Relaxed structures: Fm-3m TiN(100) on Pnma BaCu2Se2(100)

10 cells of TiN(100) on 2 of BaCu2Se2(100), with [001] along [010]; the film is strained by +1.6% and −1.4% in the plane and +0.2% along its normal. The learned potential PET-MAD placed the film on the substrate, for up to three pairs of terminations. DFT then relaxed up to 6 Å on each side of the interface, with the rest of the substrate held and the rest of the film rigid, and the same atoms of each slab alone.

The interface (20 Ba, 40 Cu, 60 N, 40 Se and 60 Ti atoms), relaxed in r2SCAN+rVV10:
220
Lattice="4.1754 0 0 0 21.5032 0 0 0 50.4" pbc="T T F"
Se 3.13 4.969 7.429
Se 3.13 15.721 7.429
Ba 1.041 7.089 8.262
Ba 1.041 17.84 8.262
Ba 3.131 2.05 8.54
Ba 3.131 12.801 8.54
Se 1.044 10.358 8.994
Se 1.044 21.11 8.994
Cu 3.12 4.954 9.858
Cu 3.12 15.706 9.858
Cu 3.131 9.573 10.059
Cu 3.131 20.325 10.059
Se 1.044 3.571 10.561
Se 1.044 14.322 10.561
Se 3.131 7.217 10.882
Se 3.131 17.969 10.882
Cu 1.043 1.117 11.146
Cu 1.043 11.869 11.146
Cu 1.039 5.888 11.455
Cu 1.039 16.64 11.455
Se 3.13 0.394 12.16
Se 3.13 11.146 12.16
Ba 1.044 8.845 12.97
Ba 1.044 19.597 12.97
Ba 3.131 3.469 13.134
Ba 3.131 14.221 13.134
Se 1.044 5.796 13.916
Se 1.044 16.548 13.916
Cu 3.131 0.466 14.691
Cu 3.131 11.217 14.691
Cu 3.131 6.573 14.906
Cu 3.131 17.325 14.906
Se 1.044 1.822 15.224
Se 1.044 12.573 15.224
Se 3.131 8.93 15.636
Se 3.131 19.681 15.636
Cu 1.044 4.179 15.953
Cu 1.044 14.93 15.953
Cu 1.044 10.286 16.169
Cu 1.044 21.037 16.169
Se 3.131 4.955 16.944
Se 3.131 15.707 16.944
Ba 1.044 7.282 17.726
Ba 1.044 18.034 17.726
Ba 3.131 1.906 17.889
Ba 3.131 12.658 17.889
Se 1.044 10.331 18.671
Se 1.044 21.083 18.671
Cu 3.131 4.91 19.446
Cu 3.131 15.662 19.446
Cu 3.131 9.554 19.662
Cu 3.131 20.306 19.662
Se 1.044 3.554 19.979
Se 1.044 14.306 19.979
Se 3.131 7.198 20.391
Se 3.131 17.949 20.391
Cu 1.044 1.197 20.709
Cu 1.044 11.949 20.709
Cu 1.044 5.842 20.924
Cu 1.044 16.593 20.924
Se 3.131 0.42 21.699
Se 3.131 11.172 21.699
Ba 1.044 8.845 22.481
Ba 1.044 19.597 22.481
Ba 3.131 3.469 22.644
Ba 3.131 14.221 22.644
Se 1.044 5.796 23.427
Se 1.044 16.548 23.427
Cu 3.131 0.466 24.201
Cu 3.131 11.217 24.201
Cu 3.131 6.573 24.417
Cu 3.131 17.325 24.417
Se 1.044 1.822 24.735
Se 1.044 12.573 24.735
Se 3.131 8.93 25.146
Se 3.131 19.681 25.146
Cu 1.044 10.26 25.359
Cu 1.046 14.885 25.437
Cu 1.044 4.173 25.545
Cu 1.044 21.012 25.549
Se 3.133 15.621 26.332
Se 3.131 4.944 26.501
Ba 1.046 17.945 27.13
Ba 1.043 7.377 27.243
Ba 3.133 1.813 27.445
Ba 3.135 12.636 27.58
Se 1.047 20.947 28.137
Cu 3.135 15.682 28.814
Se 1.049 10.421 29.016
Cu 3.13 4.571 29.186
Cu 3.136 20.493 29.435
Se 1.044 3.2 29.545
Se 1.047 14.556 29.45
Se 3.136 17.966 29.634
Se 3.13 7.05 29.7
Cu 1.042 5.654 29.844
Cu 1.048 16.909 30.346
Cu 3.137 10.8 30.35
Cu 1.049 12.351 30.431
Cu 1.048 21.304 30.43
N 3.138 10.451 32.317
N 1.05 12.67 32.349
N 3.138 14.829 32.344
N 1.05 17.005 32.342
N 1.05 21.328 32.293
N 3.138 1.997 32.361
Ti 1.051 2.072 32.38
N 1.051 8.336 32.368
Ti 3.138 8.278 32.405
Ti 1.05 10.423 32.409
Ti 3.138 12.723 32.427
Ti 1.05 14.822 32.359
Ti 3.138 17.02 32.404
N 3.138 19.162 32.439
Ti 3.138 21.312 32.372
N 1.051 4.138 32.453
Ti 3.139 4.122 32.493
Ti 1.051 6.239 32.533
N 3.139 6.204 32.51
Ti 1.05 19.133 32.47
N 1.051 1.949 34.442
N 1.051 10.528 34.429
N 3.138 12.668 34.426
N 1.05 14.832 34.426
N 3.138 16.991 34.442
N 3.139 21.306 34.42
Ti 3.139 1.936 34.484
Ti 1.051 4.083 34.535
N 3.139 4.088 34.491
N 1.051 6.231 34.518
Ti 1.051 8.389 34.515
N 3.139 8.376 34.46
Ti 3.139 10.504 34.457
Ti 1.05 12.683 34.478
Ti 3.138 14.836 34.474
Ti 1.051 16.962 34.486
N 1.05 19.152 34.456
Ti 3.138 19.164 34.495
Ti 1.051 21.326 34.466
Ti 3.139 6.236 34.565
Ti 1.051 10.536 36.548
Ti 3.138 12.687 36.542
Ti 1.051 14.834 36.547
Ti 1.051 1.936 36.562
N 3.139 1.935 36.611
N 1.051 4.083 36.637
Ti 3.139 4.084 36.587
Ti 1.051 6.243 36.597
N 1.051 8.389 36.623
Ti 3.139 8.384 36.577
N 3.138 10.538 36.595
N 1.05 12.688 36.596
N 3.138 14.84 36.605
N 1.051 16.986 36.603
Ti 3.138 16.985 36.553
Ti 1.051 19.137 36.551
N 3.138 19.137 36.617
N 1.05 21.293 36.591
Ti 3.138 21.291 36.555
N 3.139 6.239 36.651
N 1.052 1.935 38.694
Ti 3.138 1.935 38.723
Ti 1.05 4.086 38.723
N 3.139 4.085 38.694
N 1.052 6.235 38.694
Ti 3.138 6.236 38.723
Ti 1.05 8.386 38.723
N 3.139 8.386 38.694
N 1.052 10.536 38.694
Ti 3.138 10.537 38.723
Ti 1.05 12.687 38.723
N 3.139 12.686 38.694
N 1.052 14.836 38.694
Ti 3.138 14.837 38.723
Ti 1.05 16.988 38.723
N 3.139 16.987 38.694
N 1.052 19.137 38.694
Ti 3.138 19.138 38.723
Ti 1.05 21.288 38.723
N 3.139 21.288 38.694
Ti 1.049 1.934 40.804
N 3.139 1.933 40.824
N 1.051 4.084 40.824
Ti 3.137 4.084 40.804
Ti 1.049 6.234 40.804
N 3.139 6.234 40.824
N 1.051 8.384 40.824
Ti 3.137 8.384 40.804
Ti 1.049 10.535 40.804
N 3.139 10.535 40.824
N 1.051 12.685 40.824
Ti 3.137 12.685 40.804
Ti 1.049 14.836 40.804
N 3.139 14.835 40.824
N 1.051 16.986 40.824
Ti 3.137 16.986 40.804
Ti 1.049 19.136 40.804
N 3.139 19.136 40.824
N 1.051 21.286 40.824
Ti 3.137 21.287 40.804
Ti 3.139 1.933 42.804
Ti 1.051 4.083 42.804
Ti 3.139 6.233 42.804
Ti 1.051 8.383 42.804
Ti 3.139 10.534 42.804
Ti 1.051 12.684 42.804
Ti 3.139 14.834 42.804
Ti 1.051 16.985 42.804
Ti 3.139 19.135 42.804
Ti 1.051 21.285 42.804
N 1.052 1.936 42.986
N 3.14 4.086 42.986
N 1.052 6.236 42.986
N 3.14 8.387 42.986
N 1.052 10.537 42.986
N 3.14 12.687 42.986
N 1.052 14.838 42.986
N 3.14 16.988 42.986
N 1.052 19.138 42.986
N 3.14 21.289 42.986

The strained slab of Fm-3m TiN(100) alone (60 N and 60 Ti atoms), relaxed in r2SCAN+rVV10:
120
Lattice="4.1754 0 0 0 21.5032 0 0 0 24" pbc="T T F"
N 3.139 1.942 6.669
N 1.051 4.092 6.668
N 3.139 6.242 6.668
N 1.051 8.393 6.668
N 3.139 10.543 6.668
N 1.051 12.693 6.668
N 3.139 14.843 6.669
N 1.051 16.994 6.668
N 3.139 19.144 6.668
N 1.051 21.294 6.668
Ti 1.051 1.942 6.837
Ti 3.139 4.092 6.837
Ti 1.051 6.242 6.836
Ti 3.139 8.392 6.837
Ti 1.051 10.543 6.836
Ti 3.139 12.693 6.837
Ti 1.051 14.843 6.837
Ti 3.139 16.994 6.837
Ti 1.051 19.144 6.837
Ti 3.139 21.294 6.837
N 1.051 1.942 8.815
N 3.139 4.092 8.815
N 1.051 6.242 8.815
N 3.139 8.393 8.815
N 1.051 10.543 8.815
N 3.139 12.694 8.815
N 1.051 14.843 8.815
N 3.139 16.994 8.815
N 1.051 19.144 8.815
N 3.139 21.295 8.815
Ti 3.139 1.942 8.855
Ti 1.051 4.092 8.854
Ti 3.139 6.243 8.854
Ti 1.052 8.393 8.855
Ti 3.139 10.543 8.855
Ti 1.051 12.693 8.855
Ti 3.139 14.844 8.855
Ti 1.051 16.994 8.855
Ti 3.139 19.145 8.854
Ti 1.051 21.294 8.855
Ti 1.052 1.942 10.909
Ti 3.139 4.092 10.908
Ti 1.051 6.242 10.908
Ti 3.139 8.393 10.909
Ti 1.051 10.543 10.908
Ti 3.139 12.693 10.908
Ti 1.051 14.844 10.909
Ti 3.139 16.994 10.908
Ti 1.052 19.145 10.908
Ti 3.139 21.294 10.908
N 3.139 1.942 10.968
N 1.051 4.092 10.967
N 3.139 6.242 10.967
N 1.051 8.393 10.968
N 3.139 10.543 10.968
N 1.052 12.694 10.968
N 3.139 14.844 10.967
N 1.052 16.994 10.968
N 3.139 19.144 10.967
N 1.051 21.295 10.968
N 1.052 1.942 13.044
N 3.14 4.092 13.044
N 1.052 6.243 13.044
N 3.14 8.393 13.044
N 1.052 10.543 13.044
N 3.14 12.694 13.044
N 1.052 14.844 13.044
N 3.14 16.994 13.044
N 1.052 19.145 13.044
N 3.14 21.295 13.044
Ti 3.138 1.943 13.074
Ti 1.051 4.093 13.074
Ti 3.138 6.243 13.074
Ti 1.051 8.394 13.074
Ti 3.138 10.544 13.074
Ti 1.051 12.694 13.074
Ti 3.138 14.845 13.074
Ti 1.051 16.995 13.074
Ti 3.138 19.145 13.074
Ti 1.051 21.296 13.074
Ti 1.05 1.941 15.154
N 3.139 1.941 15.174
N 1.052 4.091 15.174
Ti 3.138 4.091 15.154
Ti 1.05 6.242 15.154
N 3.139 6.241 15.174
N 1.052 8.392 15.174
Ti 3.138 8.392 15.154
Ti 1.05 10.542 15.154
N 3.139 10.542 15.174
N 1.052 12.692 15.174
Ti 3.138 12.693 15.154
Ti 1.05 14.843 15.154
N 3.139 14.843 15.174
N 1.052 16.993 15.174
Ti 3.138 16.993 15.154
Ti 1.05 19.143 15.154
N 3.139 19.143 15.174
N 1.052 21.294 15.174
Ti 3.138 21.294 15.154
Ti 3.14 1.94 17.154
Ti 1.052 4.09 17.154
Ti 3.14 6.241 17.154
Ti 1.052 8.391 17.154
Ti 3.14 10.541 17.154
Ti 1.052 12.691 17.154
Ti 3.14 14.842 17.154
Ti 1.052 16.992 17.154
Ti 3.14 19.142 17.154
Ti 1.052 21.293 17.154
N 1.053 1.943 17.336
N 3.141 4.093 17.336
N 1.053 6.244 17.336
N 3.141 8.394 17.336
N 1.053 10.544 17.336
N 3.141 12.695 17.336
N 1.053 14.845 17.336
N 3.141 16.995 17.336
N 1.053 19.146 17.336
N 3.141 21.296 17.336

The interface (20 Ba, 40 Cu, 60 N, 40 Se and 60 Ti atoms), relaxed in r2SCAN+rVV10:
220
Lattice="4.1754 0 0 0 21.5032 0 0 0 50.4" pbc="T T F"
Cu 3.131 0.571 7.369
Cu 3.131 11.322 7.369
Se 1.043 1.733 7.463
Se 1.043 12.485 7.463
Cu 3.126 6.702 7.75
Cu 3.126 17.454 7.75
Se 3.131 8.948 7.931
Se 3.131 19.7 7.931
Cu 1.044 3.889 8.431
Cu 1.044 14.64 8.431
Cu 1.043 10.225 8.52
Cu 1.043 20.977 8.52
Se 3.131 4.876 9.101
Se 3.131 15.627 9.101
Ba 1.04 7.314 10.134
Ba 1.04 18.066 10.134
Ba 3.131 1.835 10.261
Ba 3.131 12.587 10.261
Se 1.044 10.33 11.042
Se 1.044 21.082 11.042
Cu 3.128 4.884 11.78
Cu 3.128 15.636 11.78
Cu 3.131 9.554 11.986
Cu 3.131 20.306 11.986
Se 1.044 3.554 12.303
Se 1.044 14.306 12.303
Se 3.131 7.198 12.715
Se 3.131 17.949 12.715
Cu 1.044 1.197 13.032
Cu 1.044 11.949 13.032
Cu 1.044 5.842 13.248
Cu 1.044 16.593 13.248
Se 3.131 0.42 14.023
Se 3.131 11.172 14.023
Ba 1.044 8.845 14.805
Ba 1.044 19.597 14.805
Ba 3.131 3.469 14.968
Ba 3.131 14.221 14.968
Se 1.044 5.796 15.75
Se 1.044 16.548 15.75
Cu 3.131 0.466 16.525
Cu 3.131 11.217 16.525
Cu 3.131 6.573 16.741
Cu 3.131 17.325 16.741
Se 1.044 1.822 17.058
Se 1.044 12.573 17.058
Se 3.131 8.93 17.47
Se 3.131 19.681 17.47
Cu 1.044 4.179 17.788
Cu 1.044 14.93 17.788
Cu 1.044 10.286 18.004
Cu 1.044 21.037 18.004
Se 3.131 4.955 18.778
Se 3.131 15.707 18.778
Ba 1.044 7.282 19.56
Ba 1.044 18.034 19.56
Ba 3.131 1.906 19.724
Ba 3.131 12.658 19.724
Se 1.044 10.331 20.506
Se 1.044 21.083 20.506
Cu 3.131 4.91 21.28
Cu 3.131 15.662 21.28
Cu 3.131 9.554 21.496
Cu 3.131 20.306 21.496
Se 1.044 3.554 21.814
Se 1.044 14.306 21.814
Se 3.131 7.198 22.226
Se 3.131 17.949 22.226
Cu 1.044 1.197 22.543
Cu 1.044 11.949 22.543
Cu 1.044 5.842 22.759
Cu 1.044 16.593 22.759
Se 3.131 0.42 23.533
Se 3.131 11.172 23.533
Ba 1.044 8.845 24.316
Ba 1.044 19.597 24.316
Ba 3.13 3.499 24.446
Ba 3.132 14.224 24.466
Se 1.04 5.797 25.276
Se 1.047 16.547 25.29
Cu 3.131 0.5 26.009
Cu 3.127 11.203 26.027
Cu 3.128 6.437 26.371
Cu 3.134 17.218 26.351
Se 1.04 1.92 26.522
Se 1.039 12.625 26.561
Se 3.117 8.892 26.921
Se 3.135 19.683 26.918
Cu 1.05 4.272 27.385
Cu 1.04 15.006 27.389
Cu 1.048 21.14 27.392
Cu 1.03 10.286 27.461
Se 3.139 5 28.483
Se 3.129 15.778 28.486
Ba 1.032 18.163 28.989
Ba 1.06 7.362 29.094
Ba 3.125 12.66 29.148
Ba 3.105 1.86 29.153
Se 1.022 21.174 29.819
Se 0.999 10.398 29.872
N 1.254 2.66 32.328
N 1.249 6.951 32.266
N 3.35 13.384 32.295
N 3.354 17.7 32.331
Ti 1.247 0.468 32.448
N 3.328 0.507 32.422
N 3.341 4.794 32.388
N 3.338 9.11 32.432
N 1.261 15.551 32.374
Ti 1.254 4.788 32.527
Ti 3.336 6.949 32.527
Ti 1.257 9.171 32.471
Ti 3.348 15.554 32.51
N 1.264 19.811 32.476
Ti 3.349 19.863 32.533
Ti 3.342 2.668 32.574
Ti 3.365 11.218 32.551
N 1.277 11.279 32.556
Ti 1.26 13.383 32.56
Ti 1.266 17.693 32.583
N 1.252 0.497 34.514
N 3.341 2.646 34.528
N 1.254 4.797 34.511
Ti 1.252 6.97 34.534
N 3.34 6.953 34.497
N 1.256 9.098 34.52
N 3.352 11.25 34.55
N 1.261 13.395 34.526
N 3.348 15.547 34.509
N 1.26 17.702 34.537
N 3.345 19.844 34.53
Ti 3.338 0.493 34.557
Ti 1.254 2.619 34.554
Ti 3.342 4.81 34.556
Ti 3.342 9.088 34.561
Ti 1.266 11.242 34.599
Ti 3.347 13.399 34.559
Ti 1.26 15.539 34.557
Ti 3.349 17.696 34.562
Ti 1.259 19.869 34.571
Ti 1.255 0.497 36.624
Ti 3.343 2.654 36.624
Ti 1.255 4.797 36.609
Ti 3.343 6.939 36.614
Ti 1.256 9.092 36.626
Ti 3.348 11.246 36.639
Ti 1.259 13.405 36.63
Ti 3.346 15.549 36.612
Ti 1.258 17.689 36.63
Ti 3.345 19.848 36.627
N 3.343 0.495 36.677
N 1.255 2.647 36.669
N 3.343 4.798 36.672
N 1.256 6.946 36.66
N 3.345 9.093 36.68
N 1.259 11.245 36.699
N 3.346 13.4 36.673
N 1.258 15.546 36.674
N 3.346 17.696 36.674
N 1.257 19.85 36.683
N 1.258 0.496 38.754
Ti 3.345 0.497 38.784
Ti 1.257 2.647 38.784
N 3.346 2.646 38.754
N 1.258 4.796 38.754
Ti 3.345 4.797 38.784
Ti 1.257 6.947 38.784
N 3.346 6.947 38.754
N 1.258 9.097 38.754
Ti 3.345 9.098 38.784
Ti 1.257 11.248 38.784
N 3.346 11.247 38.754
N 1.258 13.398 38.754
Ti 3.345 13.398 38.784
Ti 1.257 15.549 38.784
N 3.346 15.548 38.754
N 1.258 17.698 38.754
Ti 3.345 17.699 38.784
Ti 1.257 19.849 38.784
N 3.346 19.849 38.754
Ti 1.256 0.495 40.864
N 3.345 0.495 40.884
N 1.258 2.645 40.884
Ti 3.344 2.645 40.864
Ti 1.256 4.795 40.864
N 3.345 4.795 40.884
N 1.258 6.945 40.884
Ti 3.344 6.946 40.864
Ti 1.256 9.096 40.864
N 3.345 9.096 40.884
N 1.258 11.246 40.884
Ti 3.344 11.246 40.864
Ti 1.256 13.397 40.864
N 3.345 13.396 40.884
N 1.258 15.547 40.884
Ti 3.344 15.547 40.864
Ti 1.256 17.697 40.864
N 3.345 17.697 40.884
N 1.258 19.847 40.884
Ti 3.344 19.848 40.864
Ti 3.346 0.494 42.864
Ti 1.258 2.644 42.864
Ti 3.346 4.794 42.864
Ti 1.258 6.945 42.864
Ti 3.346 9.095 42.864
Ti 1.258 11.245 42.864
Ti 3.346 13.396 42.864
Ti 1.258 15.546 42.864
Ti 3.346 17.696 42.864
Ti 1.258 19.846 42.864
N 1.259 0.497 43.046
N 3.347 2.647 43.046
N 1.259 4.798 43.046
N 3.347 6.948 43.046
N 1.259 9.098 43.046
N 3.347 11.249 43.046
N 1.259 13.399 43.046
N 3.347 15.549 43.046
N 1.259 17.7 43.046
N 3.347 19.85 43.046

The interface (20 Ba, 40 Cu, 60 N, 40 Se and 60 Ti atoms), relaxed in r2SCAN+rVV10:
220
Lattice="4.1754 0 0 0 21.5032 0 0 0 50.4" pbc="T T F"
Ba 3.128 3.75 7.241
Ba 3.128 14.502 7.241
Se 1.042 5.989 7.536
Se 1.042 16.741 7.536
Cu 3.128 7.029 8.031
Cu 3.128 17.78 8.031
Cu 3.134 0.567 8.732
Cu 3.134 11.319 8.732
Se 1.043 1.842 8.787
Se 1.043 12.594 8.787
Se 3.13 9.015 9.291
Se 3.13 19.766 9.291
Cu 1.041 4.359 9.573
Cu 1.041 15.11 9.573
Cu 1.045 10.213 9.856
Cu 1.045 20.964 9.856
Se 3.13 4.92 10.643
Se 3.13 15.671 10.643
Ba 1.041 7.297 11.312
Ba 1.041 18.049 11.312
Ba 3.131 1.909 11.681
Ba 3.131 12.661 11.681
Se 1.044 10.331 12.346
Se 1.044 21.083 12.346
Cu 3.131 4.91 13.12
Cu 3.131 15.662 13.12
Cu 3.131 9.554 13.336
Cu 3.131 20.306 13.336
Se 1.044 3.554 13.654
Se 1.044 14.306 13.654
Se 3.131 7.198 14.066
Se 3.131 17.949 14.066
Cu 1.044 1.197 14.383
Cu 1.044 11.949 14.383
Cu 1.044 5.842 14.599
Cu 1.044 16.593 14.599
Se 3.131 0.42 15.373
Se 3.131 11.172 15.373
Ba 1.044 8.845 16.156
Ba 1.044 19.597 16.156
Ba 3.131 3.469 16.319
Ba 3.131 14.221 16.319
Se 1.044 5.796 17.101
Se 1.044 16.548 17.101
Cu 3.131 0.466 17.876
Cu 3.131 11.217 17.876
Cu 3.131 6.573 18.091
Cu 3.131 17.325 18.091
Se 1.044 1.822 18.409
Se 1.044 12.573 18.409
Se 3.131 8.93 18.821
Se 3.131 19.681 18.821
Cu 1.044 4.179 19.138
Cu 1.044 14.93 19.138
Cu 1.044 10.286 19.354
Cu 1.044 21.037 19.354
Se 3.131 4.955 20.129
Se 3.131 15.707 20.129
Ba 1.044 7.282 20.911
Ba 1.044 18.034 20.911
Ba 3.131 1.906 21.074
Ba 3.131 12.658 21.074
Se 1.044 10.331 21.856
Se 1.044 21.083 21.856
Cu 3.131 4.91 22.631
Cu 3.131 15.662 22.631
Cu 3.131 9.554 22.847
Cu 3.131 20.306 22.847
Se 1.044 3.554 23.164
Se 1.044 14.306 23.164
Se 3.131 7.198 23.576
Se 3.131 17.949 23.576
Cu 1.044 1.197 23.894
Cu 1.044 11.949 23.894
Cu 1.044 5.842 24.11
Cu 1.044 16.593 24.11
Se 3.132 0.41 24.817
Se 3.131 11.188 24.876
Ba 1.043 8.909 25.503
Ba 1.045 19.594 25.527
Ba 3.131 3.38 26.025
Ba 3.135 14.18 25.973
Se 1.041 5.818 26.575
Se 1.049 16.559 26.555
Cu 3.128 6.784 27.161
Cu 3.133 0.36 27.31
Cu 3.13 11.21 27.411
Cu 3.138 17.182 27.526
Se 1.045 1.536 27.844
Se 1.044 12.395 27.999
Se 3.124 8.849 28.446
Se 3.137 19.573 28.368
Cu 1.037 10.098 28.522
Cu 1.048 20.792 28.473
Cu 1.043 3.284 29.375
Cu 1.056 14.328 29.366
Se 3.142 15.401 29.618
Ba 1.027 6.683 29.732
Se 3.131 4.238 29.788
Ba 1.05 17.666 29.854
N 3.224 1.56 32.527
N 1.135 8.001 32.471
N 3.222 10.155 32.536
N 1.135 12.292 32.528
N 1.129 16.604 32.516
N 3.225 18.762 32.48
N 1.137 20.917 32.518
N 1.135 3.728 32.581
Ti 3.224 3.74 32.56
N 3.233 5.892 32.576
N 3.221 14.425 32.608
Ti 1.137 1.568 32.655
Ti 3.222 8.017 32.713
Ti 1.135 10.173 32.676
Ti 3.222 12.308 32.679
Ti 1.134 14.417 32.665
Ti 3.214 16.523 32.654
Ti 3.224 20.93 32.674
Ti 1.144 5.831 32.781
Ti 1.139 18.831 32.755
N 1.136 1.563 34.654
Ti 3.224 1.596 34.687
Ti 1.135 3.688 34.71
N 3.224 3.713 34.655
Ti 3.227 5.844 34.725
N 1.139 5.852 34.718
Ti 1.136 8.015 34.706
N 3.224 8.005 34.679
N 1.135 10.159 34.661
Ti 3.223 10.162 34.711
Ti 1.135 12.303 34.71
N 3.222 12.308 34.67
N 1.134 14.45 34.667
Ti 3.222 14.453 34.717
Ti 1.132 16.605 34.682
N 3.22 16.597 34.668
Ti 3.224 18.732 34.696
N 1.136 18.769 34.697
Ti 1.136 20.935 34.702
N 3.224 20.919 34.661
Ti 1.136 1.556 36.765
N 3.224 1.559 36.813
N 1.136 3.704 36.825
Ti 3.224 3.71 36.775
Ti 1.136 5.86 36.784
N 3.224 5.856 36.834
N 1.136 8.012 36.823
Ti 3.224 8.009 36.775
Ti 1.135 10.159 36.766
N 3.223 10.159 36.822
N 1.135 12.304 36.823
Ti 3.223 12.307 36.774
Ti 1.135 14.451 36.772
N 3.223 14.458 36.828
N 1.135 16.607 36.816
Ti 3.223 16.609 36.764
Ti 1.135 18.763 36.767
N 3.223 18.76 36.816
N 1.136 20.914 36.818
Ti 3.224 20.911 36.761
N 1.137 1.557 38.9
Ti 3.223 1.557 38.93
Ti 1.135 3.708 38.93
N 3.225 3.707 38.9
N 1.137 5.857 38.9
Ti 3.223 5.858 38.93
Ti 1.135 8.008 38.93
N 3.225 8.008 38.9
N 1.137 10.158 38.9
Ti 3.223 10.159 38.93
Ti 1.135 12.309 38.93
N 3.225 12.308 38.9
N 1.137 14.459 38.9
Ti 3.223 14.459 38.93
Ti 1.135 16.61 38.93
N 3.225 16.609 38.9
N 1.137 18.759 38.9
Ti 3.223 18.76 38.93
Ti 1.135 20.91 38.93
N 3.225 20.909 38.9
Ti 1.135 1.556 41.01
N 3.224 1.555 41.03
N 1.136 3.706 41.03
Ti 3.223 3.706 41.01
Ti 1.135 5.856 41.01
N 3.224 5.856 41.03
N 1.136 8.006 41.03
Ti 3.223 8.007 41.01
Ti 1.135 10.157 41.01
N 3.224 10.157 41.03
N 1.136 12.307 41.03
Ti 3.223 12.307 41.01
Ti 1.135 14.457 41.01
N 3.224 14.457 41.03
N 1.136 16.608 41.03
Ti 3.223 16.608 41.01
Ti 1.135 18.758 41.01
N 3.224 18.758 41.03
N 1.136 20.908 41.03
Ti 3.223 20.908 41.01
Ti 3.225 1.554 43.01
Ti 1.137 3.705 43.01
Ti 3.225 5.855 43.01
Ti 1.137 8.005 43.01
Ti 3.225 10.156 43.01
Ti 1.137 12.306 43.01
Ti 3.225 14.456 43.01
Ti 1.137 16.607 43.01
Ti 3.225 18.757 43.01
Ti 1.137 20.907 43.01
N 1.138 1.558 43.192
N 3.225 3.708 43.192
N 1.138 5.858 43.192
N 3.225 8.009 43.192
N 1.138 10.159 43.192
N 3.225 12.309 43.192
N 1.138 14.46 43.192
N 3.225 16.61 43.192
N 1.138 18.76 43.192
N 3.225 20.911 43.192
